Relaxed structures: C2/m CuAl(11-2) on Fm-3m LaMg3(110)

3 cells of CuAl(11-2) on 4 of LaMg3(110), with [021] along [1-10]; the film is strained by +1.1% and −3.2% in the plane and +1.1% along its normal. The learned potential PET-MAD placed the film on the substrate, for up to three pairs of terminations. DFT then relaxed up to 6 Å on each side of the interface, with the rest of the substrate held and the rest of the film rigid, and the same atoms of each slab alone.

The interface (75 Al, 75 Cu, 20 La and 60 Mg atoms), relaxed in r2SCAN+rVV10:
230
Lattice="10.5636 0 0 0 14.9391 0 0 0 38.4" pbc="T T F"
Mg 2.632 1.953 7.135
Mg 7.914 1.953 7.135
Mg 2.633 5.513 7.131
Mg 7.915 5.513 7.131
Mg 2.632 9.422 7.135
Mg 7.914 9.422 7.135
Mg 2.633 12.982 7.131
Mg 7.915 12.982 7.131
La 5.273 7.466 7.288
La 10.555 7.466 7.288
La 5.273 14.936 7.288
La 10.555 14.936 7.288
Mg 5.276 3.732 7.469
Mg 10.558 3.732 7.469
Mg 5.276 11.202 7.469
Mg 10.558 11.202 7.469
La 2.639 3.737 9.818
La 7.921 3.737 9.818
Mg 2.639 7.466 9.832
Mg 7.921 7.466 9.832
La 2.639 11.207 9.818
La 7.921 11.207 9.818
Mg 2.639 14.936 9.832
Mg 7.921 14.936 9.832
Mg 5.28 1.846 9.905
Mg 10.562 1.846 9.905
Mg -0.001 5.622 9.905
Mg 5.281 5.622 9.905
Mg 5.28 9.316 9.905
Mg 10.562 9.316 9.905
Mg -0.001 13.092 9.905
Mg 5.281 13.092 9.905
La 0 0 12.479
La 5.282 0 12.479
Mg 2.641 1.867 12.479
Mg 7.923 1.867 12.479
Mg 0 3.735 12.479
Mg 5.282 3.735 12.479
Mg 2.641 5.602 12.479
Mg 7.923 5.602 12.479
La 0 7.47 12.479
La 5.282 7.47 12.479
Mg 2.641 9.337 12.479
Mg 7.923 9.337 12.479
Mg 0 11.204 12.479
Mg 5.282 11.204 12.479
Mg 2.641 13.072 12.479
Mg 7.923 13.072 12.479
Mg 7.894 7.428 14.917
Mg 7.889 14.919 14.911
Mg 0.103 1.905 14.963
Mg 5.284 1.879 15.027
La 2.676 3.686 15.027
Mg 2.663 0.024 15.127
Mg 5.328 5.578 15.138
Mg 0.056 13.071 15.059
Mg 5.278 13.118 15.116
La 7.995 3.641 15.182
Mg 2.714 7.491 15.176
Mg 5.324 9.324 15.155
La 2.692 11.254 15.162
La 7.923 11.289 15.223
Mg 0.061 5.793 15.337
Mg 0.043 9.182 15.366
Mg 8.253 8.919 17.42
La 9.955 0.165 17.476
Mg 8.27 5.85 17.541
Mg 0.23 3.768 17.626
Mg 2.832 5.299 17.617
La 5.725 0.131 17.703
Mg 5.433 3.672 17.704
Mg 10.475 11.244 17.746
Mg 5.355 11.157 17.789
La 5.272 7.446 17.875
Mg 2.474 13.502 17.939
Mg 2.587 1.772 18.027
Mg 2.688 9.695 17.967
Mg 7.909 12.654 18.379
Mg 8.227 2.952 18.579
La 0.525 7.328 18.613
Cu 7.553 10.252 19.356
Cu 0.951 0.16 19.634
Cu 4.297 5.153 19.624
Cu 7.65 7.742 19.827
Cu 0.685 12.72 19.907
Cu 4.12 2.784 19.987
Al 7.31 5.297 20.015
Al 1.975 4.199 20.143
Al 3.137 11.76 20.082
Cu 10.006 4.51 20.216
Al 4.047 0.408 20.281
Al 6.368 1.862 20.314
Al 5.646 9.266 20.398
Al 0.823 10.375 20.368
Al 9.288 14.221 20.409
Cu 6.758 14.341 20.404
Cu 3.143 9.299 20.465
Al 10.166 2.027 20.654
Cu 9.126 11.666 20.696
Al 3.074 6.88 20.764
Cu 2.07 1.767 20.875
Cu 5.554 6.733 20.917
Al 6.59 11.893 20.852
Al 9.403 6.674 21.155
Al 9.031 9.252 21.161
Cu 8.056 3.378 21.332
Cu 4.592 13.297 21.342
Cu 0.971 8.254 21.427
Al 2.085 13.972 21.445
Al 5.467 4.128 21.49
Cu 1.054 5.836 21.841
Cu 8.14 0.921 21.894
Cu 4.587 10.868 21.947
Cu 1.063 3.443 22.413
Cu 8.103 13.421 22.435
Al 3.611 2.541 22.542
Al 7.111 7.643 22.489
Cu 4.532 8.461 22.48
Al 0.065 12.52 22.467
Al 2.486 9.903 22.823
Al 6.056 14.882 22.813
Al 9.615 4.755 22.916
Cu 3.58 0.096 23.018
Cu 7.096 5.15 22.956
Cu 0.001 10.069 22.964
Al 1.207 1.183 23.106
Al 8.288 11.176 23.127
Al 4.753 6.208 23.182
Cu 9.516 2.303 23.32
Cu 2.462 7.31 23.318
Cu 6.009 12.314 23.333
Al 7.007 2.563 23.437
Al 10.558 7.519 23.54
Al 3.498 12.481 23.479
Al 2.42 4.827 23.832
Cu 4.941 3.981 23.944
Cu 8.479 8.974 23.913
Al 5.966 9.815 23.861
Cu 1.437 13.921 23.92
Al 9.481 14.769 23.866
Cu 8.508 6.526 24.423
Cu 1.452 11.499 24.444
Cu 5.009 1.539 24.459
Al 0.486 3.252 25.026
Cu 8.524 4.109 24.996
Al 4.007 8.232 25.026
Cu 1.481 9.088 24.996
Al 7.529 13.211 25.026
Cu 5.003 14.068 24.996
Al 2.948 0.591 25.426
Al 6.469 5.571 25.426
Al 9.99 10.55 25.426
Cu 0.445 0.761 25.559
Cu 3.966 5.741 25.559
Cu 7.487 10.72 25.559
Al 8.703 1.884 25.721
Al 1.661 6.864 25.721
Al 5.182 11.843 25.721
Cu 6.395 3.004 25.881
Cu 9.916 7.984 25.881
Cu 2.873 12.963 25.881
Al 3.892 3.173 26.015
Al 7.413 8.153 26.015
Al 0.371 13.133 26.015
Al 6.356 0.511 26.413
Cu 1.85 4.636 26.443
Al 9.877 5.491 26.413
Cu 5.371 9.616 26.443
Al 2.835 10.471 26.413
Cu 8.892 14.596 26.443
Cu 1.847 2.215 26.969
Cu 5.368 7.195 26.969
Cu 8.889 12.175 26.969
Cu 5.374 4.751 27.493
Cu 8.895 9.731 27.493
Cu 1.853 14.71 27.493
Al 7.903 3.92 27.582
Al 0.86 8.9 27.582
Al 4.382 13.879 27.582
Al 10.401 1.244 27.996
Al 3.359 6.224 27.996
Al 6.88 11.203 27.996
Cu 7.877 1.419 28.057
Cu 0.835 6.399 28.057
Cu 4.356 11.378 28.057
Al 5.59 2.54 28.274
Al 9.111 7.52 28.274
Al 2.068 12.5 28.274
Cu 3.28 3.67 28.423
Cu 6.801 8.65 28.423
Cu 10.322 13.629 28.423
Al 0.774 3.81 28.561
Al 4.295 8.79 28.561
Al 7.816 13.77 28.561
Cu 5.779 0.299 28.947
Al 3.227 1.196 28.868
Cu 9.301 5.279 28.947
Al 6.749 6.176 28.868
Cu 2.258 10.259 28.947
Al 10.27 11.156 28.868
Cu 9.216 2.875 29.571
Cu 2.174 7.855 29.571
Cu 5.695 12.834 29.571
Cu 9.253 0.448 30.018
Cu 2.211 5.427 30.018
Cu 5.732 10.407 30.018
Al 4.912 4.456 30.127
Al 8.434 9.435 30.127
Al 1.391 14.415 30.127
Al 7.206 1.842 30.55
Al 0.164 6.822 30.55
Al 3.685 11.802 30.55
Cu 4.75 2.052 30.627
Cu 8.271 7.032 30.627
Cu 1.228 12.011 30.627
Cu 0.163 4.343 30.902
Cu 3.684 9.323 30.902
Cu 7.205 14.303 30.902
Al 0.384 1.866 31.034
Al 2.586 3.35 31.019
Al 8.037 4.512 30.981
Al 3.905 6.846 31.034
Al 6.107 8.33 31.019
Al 0.995 9.492 30.981
Al 7.427 11.826 31.034
Al 9.628 13.309 31.019
Al 4.516 14.472 30.981
Cu 2.657 1.023 31.358
Cu 6.179 6.002 31.358
Cu 9.7 10.982 31.358

The strained slab of C2/m CuAl(11-2) alone (75 Al and 75 Cu atoms), relaxed in r2SCAN+rVV10:
150
Lattice="10.5636 0 0 0 14.9391 0 0 0 25.6" pbc="T T F"
Cu 0.615 0.133 6.938
Cu 4.136 5.113 6.938
Cu 7.658 10.093 6.938
Cu 4.126 2.745 7.338
Cu 7.647 7.725 7.338
Cu 0.605 12.705 7.338
Al 2.029 4.126 7.496
Al 9.992 6.848 7.549
Al 5.552 9.107 7.496
Al 2.95 11.827 7.549
Al 9.072 14.086 7.496
Al 6.471 1.868 7.55
Al 4.244 0.417 7.663
Al 7.765 5.397 7.665
Al 0.722 10.376 7.663
Cu 10.109 4.424 7.787
Cu 3.067 9.403 7.787
Cu 6.588 14.383 7.787
Cu 2.076 1.647 8.088
Al 10.137 1.973 8.072
Cu 5.597 6.628 8.088
Al 3.095 6.952 8.073
Cu 9.118 11.607 8.089
Al 6.616 11.931 8.073
Al 5.574 4.137 8.649
Al 9.095 9.116 8.649
Al 2.053 14.096 8.648
Cu 8.087 3.298 8.677
Cu 1.045 8.278 8.677
Cu 4.566 13.258 8.677
Cu 8.139 0.86 9.131
Cu 1.096 5.84 9.131
Cu 4.617 10.819 9.131
Cu 1.058 3.443 9.731
Cu 4.579 8.422 9.731
Cu 8.1 13.402 9.731
Al 3.578 2.556 9.813
Al 7.099 7.536 9.813
Al 0.057 12.516 9.813
Al 9.57 4.903 10.153
Al 2.527 9.883 10.153
Al 6.049 14.863 10.153
Cu 3.562 0.088 10.314
Cu 7.083 5.068 10.314
Cu 0.041 10.048 10.314
Al 1.212 1.184 10.406
Al 4.733 6.164 10.406
Al 8.254 11.144 10.407
Cu 9.503 2.314 10.61
Cu 2.46 7.293 10.61
Cu 5.981 12.273 10.61
Al 6.992 2.489 10.736
Al 10.513 7.469 10.736
Al 3.471 12.448 10.736
Al 2.426 4.806 11.134
Al 5.947 9.786 11.134
Al 9.468 14.765 11.134
Cu 4.949 3.954 11.209
Cu 8.47 8.934 11.209
Cu 1.428 13.914 11.209
Cu 4.981 1.523 11.757
Cu 8.503 6.503 11.757
Cu 1.46 11.483 11.757
Al 0.47 3.228 12.306
Cu 8.507 4.085 12.276
Al 3.991 8.208 12.306
Cu 1.465 9.064 12.276
Al 7.512 13.187 12.306
Cu 4.986 14.044 12.276
Al 2.931 0.567 12.706
Al 6.452 5.546 12.706
Al 9.974 10.526 12.706
Cu 0.428 0.737 12.839
Cu 3.949 5.717 12.839
Cu 7.471 10.697 12.839
Al 8.687 1.86 13.001
Al 1.644 6.84 13.001
Al 5.166 11.819 13.001
Cu 6.378 2.98 13.161
Cu 9.899 7.96 13.161
Cu 2.857 12.94 13.161
Al 3.875 3.149 13.295
Al 7.397 8.129 13.295
Al 0.354 13.108 13.295
Al 6.34 0.487 13.693
Cu 1.833 4.612 13.723
Al 9.861 5.467 13.693
Cu 5.355 9.592 13.723
Al 2.818 10.447 13.693
Cu 8.876 14.572 13.723
Cu 1.83 2.191 14.249
Cu 5.351 7.171 14.249
Cu 8.873 12.151 14.249
Cu 5.358 4.727 14.773
Cu 8.879 9.707 14.773
Cu 1.836 14.687 14.773
Al 7.886 3.896 14.862
Al 0.844 8.876 14.862
Al 4.365 13.855 14.862
Al 10.385 1.22 15.276
Cu 7.861 1.395 15.336
Al 3.342 6.2 15.276
Cu 0.818 6.375 15.336
Al 6.864 11.179 15.276
Cu 4.34 11.354 15.336
Al 5.573 2.516 15.554
Al 9.094 7.496 15.554
Al 2.052 12.476 15.554
Cu 3.263 3.646 15.703
Cu 6.785 8.626 15.703
Cu 10.306 13.605 15.703
Al 0.757 3.786 15.841
Al 4.278 8.766 15.841
Al 7.8 13.746 15.841
Al 3.211 1.172 16.148
Al 6.732 6.152 16.148
Al 10.253 11.132 16.148
Cu 5.763 0.275 16.227
Cu 9.284 5.255 16.227
Cu 2.242 10.235 16.227
Cu 9.2 2.851 16.851
Cu 2.158 7.831 16.851
Cu 5.679 12.81 16.851
Cu 9.237 0.424 17.298
Cu 2.194 5.403 17.298
Cu 5.716 10.383 17.298
Al 4.896 4.432 17.407
Al 8.417 9.411 17.407
Al 1.375 14.391 17.407
Al 7.19 1.818 17.83
Al 0.147 6.798 17.83
Al 3.669 11.777 17.83
Cu 4.733 2.028 17.907
Cu 8.254 7.008 17.907
Cu 1.212 11.987 17.907
Cu 0.146 4.319 18.182
Cu 3.667 9.299 18.182
Cu 7.189 14.279 18.182
Al 0.368 1.842 18.314
Al 2.569 3.326 18.299
Al 8.021 4.488 18.261
Al 3.889 6.822 18.314
Al 6.09 8.306 18.299
Al 0.978 9.468 18.261
Al 7.41 11.802 18.314
Al 9.612 13.285 18.299
Al 4.5 14.448 18.261
Cu 2.641 0.999 18.638
Cu 6.162 5.978 18.638
Cu 9.683 10.958 18.638
